Relaxed surfaces of Se3Nb4Ta4In (P4mm)

Miller indices refer to the conventional cell with roughly a = 4.8 Å, c = 9.8 Å. A slab's termination, or an adsorbate's site, needn't be the most stable one. Unless it was free, the lattice is the bulk crystal's, which may come from another functional.

A (001) slab (2 In, 8 Nb, 6 Se and 8 Ta atoms), relaxed in r2SCAN+rVV10 with the first 12 atoms held:
24
Lattice="4.7802 0 0 0 4.7802 0 0 0 32.3335" pbc="T T F"
Ta 2.39 2.39 11.804
Ta 0 0 11.876
Nb 2.39 0 13.437
Nb 0 2.39 13.437
Se 2.39 2.39 14.574
In 0 0 15.117
Se 2.39 0 17.216
Se 0 2.39 17.216
Nb 0 0 18.374
Nb 2.39 2.39 18.361
Ta 2.39 0 20.064
Ta 0 2.39 20.064
Se 2.39 0 7.452
Se 0 2.39 7.452
Nb 0 0 8.643
Nb 2.39 2.39 8.635
Ta 2.39 0 10.291
Ta 0 2.39 10.291
Ta 0 0 21.65
Ta 2.39 2.39 21.561
Nb 2.39 0 23.214
Nb 0 2.39 23.214
Se 2.39 2.39 24.29
In 0 0 24.91
